Relaxed point defects in Si3N4 (P63/m)

Each is one defect in a periodic cell, named by the atoms that it adds and removes. Nearby atoms may have rearranged, and its site needn't be the most stable one. Unless it was free, the lattice is the bulk crystal's, which may come from another functional.

Sn in place of one Si atom (N48Si35Sn, charge -2), relaxed in HSE06:
84
Lattice="3.8028 -6.5866 5.8114 -7.6056 0 5.8114 -3.8028 -6.5866 -5.8114" pbc="T T T"
N -2.797 -8.729 -2.183
N -2.379 -4.568 -2.211
N -6.303 -6.404 -2.15
N -1.109 -11.133 -0.818
Si -3.598 -9.227 -0.72
N -5.192 -8.528 -0.731
N -8.963 -6.757 -0.727
N -1.455 -6.758 -0.733
Si -6.167 -5.42 -0.732
Si -1.589 -5.047 -0.743
N -4.748 -4.444 -0.729
N -1.383 -1.934 -0.729
Sn -0.107 -12.27 0.725
N -7.604 -8.755 0.719
N -2.822 -8.709 0.721
N 0.011 -8.659 0.736
Si -6.016 -8.082 0.732
Si -1.334 -7.759 0.725
Si -8.975 -7.703 0.735
N -6.176 -6.357 0.734
N -2.393 -4.566 0.721
Si -3.984 -3.903 0.709
N -3.812 -2.184 0.725
Si -2.235 -1.489 0.719
Si -2.537 -11.993 2.228
Si -5.447 -11.622 2.193
N -3.875 -10.931 2.183
Si -3.6 -9.223 2.167
N -5.196 -8.531 2.186
N -8.954 -6.764 2.199
N -1.467 -6.758 2.179
Si -6.169 -5.42 2.192
Si 1.394 -5.419 2.167
Si -1.585 -5.052 2.176
Si -9.071 -5.005 2.18
N -4.771 -4.413 2.167
N 0.005 -4.369 2.182
N -7.494 -4.341 2.235
Si 0.214 -2.657 2.176
Si -7.377 -2.621 2.187
N -1.382 -1.942 2.171
N -1.095 -11.134 2.276
Si -0.211 -10.523 3.562
N -7.615 -8.78 3.641
N -0.022 -8.8 3.645
N -2.784 -8.726 3.615
Si 1.56 -8.116 3.603
Si -1.372 -7.724 3.605
N -6.176 -6.369 3.641
N 1.275 -6.409 3.59
N -2.434 -4.583 3.627
Si -4.011 -3.89 3.624
N -3.814 -2.185 3.608
Si -2.23 -1.512 3.631
Si -5.172 -1.118 3.64
N -6.221 -11.18 3.67
Si -7.841 -10.505 3.708
Si -6.025 -8.106 3.658
Si -8.978 -7.723 3.651
N -6.579 -2.124 3.651
N -3.694 -10.929 5.036
Si 1.259 -5.418 5.025
Si -5.273 -11.585 5.09
Si -3.573 -9.212 5.076
N -5.151 -8.529 5.084
N -1.431 -6.771 5.074
Si -6.21 -5.41 5.093
Si -1.636 -5.048 5.085
N -7.598 -4.366 5.085
N -4.822 -4.366 5.069
N -0.072 -4.346 5.072
Si -7.395 -2.649 5.091
N -5.954 -11.1 6.542
N -2.768 -8.727 6.539
Si -6.07 -8.115 6.538
Si -1.372 -7.708 6.533
N 1.208 -6.359 6.537
N -6.103 -6.328 6.528
N -2.47 -4.609 6.539
Si -4.043 -3.882 6.549
N -6.545 -2.202 6.541
N -5.147 -8.516 7.997
N -1.429 -6.763 7.994
N -4.813 -4.387 8.008

Sn in place of one Si atom (N48Si35Sn, charge -4), loosely relaxed in HSE06:
84
Lattice="3.8028 -6.5866 5.8114 -7.6056 0 5.8114 -3.8028 -6.5866 -5.8114" pbc="T T T"
N -2.797 -8.74 -2.195
N -2.417 -4.594 -2.234
N -6.278 -6.378 -2.14
N -1.185 -11.096 -0.866
N -1.456 -6.793 -0.751
Si -1.643 -5.078 -0.776
Si -3.606 -9.223 -0.724
N -5.146 -8.432 -0.724
N -8.94 -6.773 -0.707
Si -6.155 -5.4 -0.711
N -4.754 -4.409 -0.709
N -1.386 -1.915 -0.73
Sn -0.153 -12.209 0.664
N -7.572 -8.746 0.732
N -2.806 -8.741 0.722
N 0.032 -8.728 0.678
Si -6.008 -8.047 0.734
Si -1.307 -7.82 0.703
Si -8.954 -7.739 0.739
N -2.415 -4.597 0.667
N -3.814 -2.166 0.719
Si -2.244 -1.47 0.717
N -6.16 -6.322 0.759
Si -3.992 -3.894 0.776
N -1.402 -6.821 2.121
Si -1.53 -5.122 2.056
N 0.034 -4.377 2.113
Si -2.53 -11.979 2.235
Si -3.593 -9.227 2.175
N -5.174 -8.51 2.184
N -8.973 -6.776 2.192
Si -6.12 -5.373 2.225
Si -9.069 -5.021 2.186
N -4.747 -4.375 2.237
N -7.499 -4.338 2.247
Si 0.214 -2.668 2.163
Si -7.371 -2.617 2.197
N -1.37 -1.912 2.166
Si -5.412 -11.693 2.315
N -1.096 -11.11 2.275
N -3.866 -10.929 2.252
N -2.382 -4.721 3.413
Si -7.861 -10.531 3.644
Si -0.225 -10.498 3.575
N -7.608 -8.8 3.622
N -0.024 -8.777 3.646
N -2.775 -8.714 3.619
Si -6.029 -8.11 3.648
Si 1.554 -8.087 3.606
Si -8.971 -7.75 3.631
Si -1.374 -7.673 3.625
N -6.225 -6.384 3.636
N 1.262 -6.385 3.577
N -3.768 -2.193 3.635
Si -2.218 -1.488 3.641
N -6.59 -2.116 3.664
Si -5.133 -1.176 3.671
N -6.229 -11.214 3.751
Si -3.818 -3.927 3.866
Si 1.161 -5.378 5.009
Si -5.262 -11.602 5.132
N -3.692 -10.919 5.065
Si -3.563 -9.197 5.083
N -5.142 -8.523 5.075
N -1.472 -6.71 5.077
Si -6.3 -5.427 5.09
Si -1.869 -4.858 5.084
N -7.681 -4.38 5.066
N -5.001 -4.36 5.07
N -0.171 -4.303 5.072
Si -7.404 -2.669 5.09
Si -3.861 -3.919 6.332
Si -6.07 -8.127 6.53
Si -1.369 -7.661 6.527
N -6.155 -6.359 6.521
N 1.193 -6.333 6.535
N -6.565 -2.182 6.531
N -5.955 -11.102 6.565
N -2.77 -8.702 6.55
N -2.441 -4.768 6.747
Si -6.154 -5.394 7.946
N -4.771 -4.383 7.936
N -5.149 -8.506 8.002
N -1.359 -6.813 8.055

Sn in place of one Si atom (N48Si35Sn, charge +1, atomic moments summing to 0.7 μB), loosely relaxed in HSE06:
84
Lattice="3.8028 -6.5866 5.8114 -7.6056 0 5.8114 -3.8028 -6.5866 -5.8114" pbc="T T T"
N -2.793 -8.756 -2.171
N -2.408 -4.594 -2.193
N -6.255 -6.431 -2.137
Si -4.019 -3.957 -2.112
N -1.143 -11.075 -0.939
Si -3.599 -9.289 -0.731
N -5.17 -8.566 -0.71
N -8.983 -6.812 -0.738
N -1.45 -6.753 -0.733
Si -6.206 -5.455 -0.71
Si -1.586 -5.02 -0.729
N -4.798 -4.441 -0.669
N -1.38 -1.963 -0.745
Sn -0.289 -10.559 0.728
N -2.752 -8.804 0.73
N 0.035 -8.556 0.721
Si -6.01 -8.11 0.737
Si -8.976 -7.734 0.73
Si -1.474 -7.635 0.729
N -6.184 -6.39 0.745
N -2.403 -4.585 0.733
N -3.795 -2.196 0.691
Si -2.204 -1.52 0.721
N -7.599 -8.781 0.754
Si -3.996 -3.912 0.753
Si -2.515 -12.081 2.228
Si -5.425 -11.67 2.169
N -3.845 -10.993 2.168
Si -3.6 -9.29 2.19
N -5.177 -8.564 2.191
N -8.977 -6.812 2.207
N -1.455 -6.755 2.19
Si -6.194 -5.44 2.188
Si 1.383 -5.401 2.172
Si -9.127 -5.087 2.197
Si -1.587 -5.023 2.192
N -7.557 -4.393 2.212
N -4.8 -4.421 2.185
N 0.006 -4.37 2.185
Si -7.363 -2.683 2.18
Si 0.214 -2.654 2.176
N -1.373 -1.964 2.18
N -1.141 -11.086 2.394
N -0.014 -8.812 3.523
N -6.23 -11.217 3.637
Si -7.817 -10.528 3.572
N -2.786 -8.76 3.625
Si -5.991 -8.098 3.647
Si 1.592 -8.122 3.605
Si -1.397 -7.738 3.62
N -6.185 -6.383 3.645
N 1.329 -6.42 3.576
N -2.428 -4.606 3.638
Si -4.007 -3.91 3.625
N -6.579 -2.161 3.629
N -3.797 -2.211 3.614
Si -2.211 -1.547 3.646
Si -5.165 -1.164 3.625
Si -9.002 -7.743 3.652
N -7.6 -8.794 3.757
Si 1.29 -5.49 5.035
Si -5.328 -11.682 5.062
N -3.757 -10.981 5.053
Si -3.564 -9.274 5.083
N -5.148 -8.55 5.091
N -1.4 -6.802 5.074
Si -6.214 -5.39 5.066
Si -1.62 -5.077 5.087
N -7.601 -4.368 5.088
N -4.822 -4.379 5.063
N -0.039 -4.408 5.09
Si -7.386 -2.651 5.08
N -6.069 -11.26 6.536
N -2.769 -8.769 6.534
Si -5.892 -7.996 6.533
Si -1.373 -7.747 6.53
N 1.402 -6.379 6.534
N -6.133 -6.311 6.521
N -2.456 -4.644 6.532
Si -4.014 -3.904 6.508
N -6.591 -2.146 6.537
N -4.821 -4.389 7.946
N -5.15 -8.55 7.978
N -1.396 -6.801 7.981

Sn in place of one Si atom (N48Si35Sn, charge +2), loosely relaxed in HSE06:
84
Lattice="3.8028 -6.5866 5.8114 -7.6056 0 5.8114 -3.8028 -6.5866 -5.8114" pbc="T T T"
N -2.794 -8.752 -2.182
N -6.259 -6.444 -2.157
N -2.41 -4.528 -2.202
N -1.186 -11.048 -0.907
Si -3.655 -9.293 -0.791
N -1.508 -6.737 -0.791
Si -1.55 -4.994 -0.809
N -5.183 -8.547 -0.711
N -9.035 -6.731 -0.702
Si -6.226 -5.462 -0.732
N -4.796 -4.469 -0.709
N -1.357 -2.005 -0.729
Sn -0.947 -9.979 0.722
N -7.632 -8.783 0.749
N -2.78 -8.683 0.718
Si -6.047 -8.112 0.734
Si -8.993 -7.705 0.729
Si -2.178 -6.992 0.724
N -6.2 -6.391 0.735
N -2.492 -4.944 0.738
Si -4.049 -3.977 0.747
N -3.744 -2.278 0.71
Si -2.183 -1.54 0.72
N -3.848 -10.989 2.137
Si -2.515 -12.097 2.213
Si -3.647 -9.296 2.237
N -5.178 -8.535 2.18
N -9.043 -6.737 2.168
N -1.486 -6.748 2.23
Si -6.235 -5.453 2.193
Si 1.375 -5.489 2.163
Si -9.173 -4.99 2.171
N -4.811 -4.463 2.204
N -7.567 -4.376 2.221
N 0.022 -4.392 2.176
Si -7.268 -2.679 2.215
Si 0.23 -2.67 2.167
N -1.38 -2.024 2.182
N -1.162 -11.074 2.338
Si -1.552 -5.007 2.28
N 0.025 -8.804 3.513
N -6.241 -11.174 3.613
Si -7.847 -10.52 3.595
Si -0.233 -10.518 3.643
N -2.706 -8.809 3.586
Si 1.64 -8.135 3.608
Si -1.341 -7.761 3.627
Si -8.995 -7.731 3.604
N -6.259 -6.397 3.638
N 1.306 -6.44 3.602
Si -2.228 -1.56 3.634
N -7.613 -8.782 3.726
Si -5.992 -8.1 3.656
N -2.439 -4.582 3.671
Si -4.049 -3.918 3.658
N -6.493 -2.213 3.682
N -3.81 -2.213 3.653
Si -5.154 -1.129 3.666
N -3.76 -10.969 5.03
N -4.954 -8.404 5.01
Si 1.283 -5.507 5.042
Si -5.375 -11.581 5.052
Si -3.475 -9.273 5.067
N -1.382 -6.823 5.088
Si -6.235 -5.482 5.099
Si -1.635 -5.098 5.116
N -4.841 -4.457 5.095
N -7.584 -4.388 5.129
N -0.049 -4.402 5.108
Si -7.353 -2.669 5.095
N -6.112 -10.95 6.519
N -6.672 -9.593 6.53
N -2.678 -8.829 6.541
Si -5.703 -8.15 6.537
Si -1.311 -7.777 6.547
N -6.263 -6.498 6.532
N 1.357 -6.416 6.532
N -2.468 -4.637 6.54
Si -4.044 -3.921 6.528
N -6.577 -2.158 6.548
N -1.384 -6.808 7.994
Si -1.635 -5.089 7.977
N -4.841 -4.449 7.955
N -4.942 -8.4 8.054

Sn in place of one Si atom (N48Si35Sn, charge -3, atomic moments summing to 0.5 μB), loosely relaxed in HSE06:
84
Lattice="3.8028 -6.5866 5.8114 -7.6056 0 5.8114 -3.8028 -6.5866 -5.8114" pbc="T T T"
N -2.801 -8.705 -2.192
N -6.276 -6.406 -2.165
N -2.396 -4.564 -2.205
N -1.186 -10.983 -0.806
Si -3.575 -9.246 -0.727
N -5.178 -8.537 -0.733
N -8.903 -6.774 -0.731
N -1.452 -6.751 -0.734
Si -6.175 -5.417 -0.745
Si -1.594 -5.038 -0.748
N -4.758 -4.435 -0.727
N -1.401 -1.967 -0.727
Sn -0.034 -12.442 0.743
N -7.584 -8.77 0.713
N -2.831 -8.697 0.722
N 0.019 -8.634 0.74
Si -5.999 -8.084 0.729
Si -1.337 -7.759 0.723
Si -8.94 -7.709 0.736
N -6.163 -6.357 0.726
N -2.4 -4.575 0.725
Si -3.991 -3.906 0.71
N -3.819 -2.186 0.727
Si -2.242 -1.491 0.718
Si -2.511 -11.973 2.22
Si -5.458 -11.63 2.195
N -3.89 -10.946 2.174
Si -3.585 -9.245 2.17
N -5.18 -8.531 2.185
N -8.875 -6.776 2.2
N -1.469 -6.754 2.18
Si -6.19 -5.424 2.189
Si 1.404 -5.405 2.179
Si -9.116 -5.026 2.174
Si -1.581 -5.047 2.179
N -7.518 -4.353 2.243
N -4.785 -4.414 2.167
N 0.008 -4.358 2.184
Si -7.388 -2.638 2.188
Si 0.216 -2.64 2.173
N -1.403 -1.98 2.165
N -1.165 -11.007 2.264
Si -0.235 -10.512 3.544
N -7.602 -8.774 3.638
N -2.795 -8.716 3.625
Si 1.559 -8.11 3.61
Si -1.377 -7.725 3.605
N -6.164 -6.364 3.647
N 1.302 -6.399 3.6
N -2.441 -4.595 3.628
Si -4.013 -3.893 3.62
N -3.808 -2.19 3.602
N -6.578 -2.133 3.648
Si -2.22 -1.515 3.63
Si -5.167 -1.127 3.64
N -6.239 -11.184 3.661
Si -7.861 -10.493 3.73
N -0.022 -8.788 3.655
Si -6.018 -8.103 3.652
Si -8.965 -7.721 3.651
N -3.716 -10.944 5.024
Si 1.298 -5.392 5.034
Si -5.315 -11.606 5.09
Si -3.584 -9.229 5.076
N -5.149 -8.52 5.085
N -1.443 -6.78 5.077
Si -6.212 -5.405 5.098
Si -1.637 -5.057 5.087
N -7.599 -4.359 5.091
N -4.823 -4.363 5.067
N -0.082 -4.359 5.075
Si -7.395 -2.638 5.093
N -5.961 -11.1 6.538
N -2.775 -8.74 6.539
Si -6.064 -8.104 6.541
Si -1.381 -7.716 6.535
N 1.219 -6.358 6.537
N -6.091 -6.316 6.537
N -2.478 -4.629 6.536
Si -4.038 -3.888 6.548
N -6.53 -2.196 6.538
N -5.146 -8.508 8.001
N -1.44 -6.773 7.995
N -4.809 -4.374 8.005
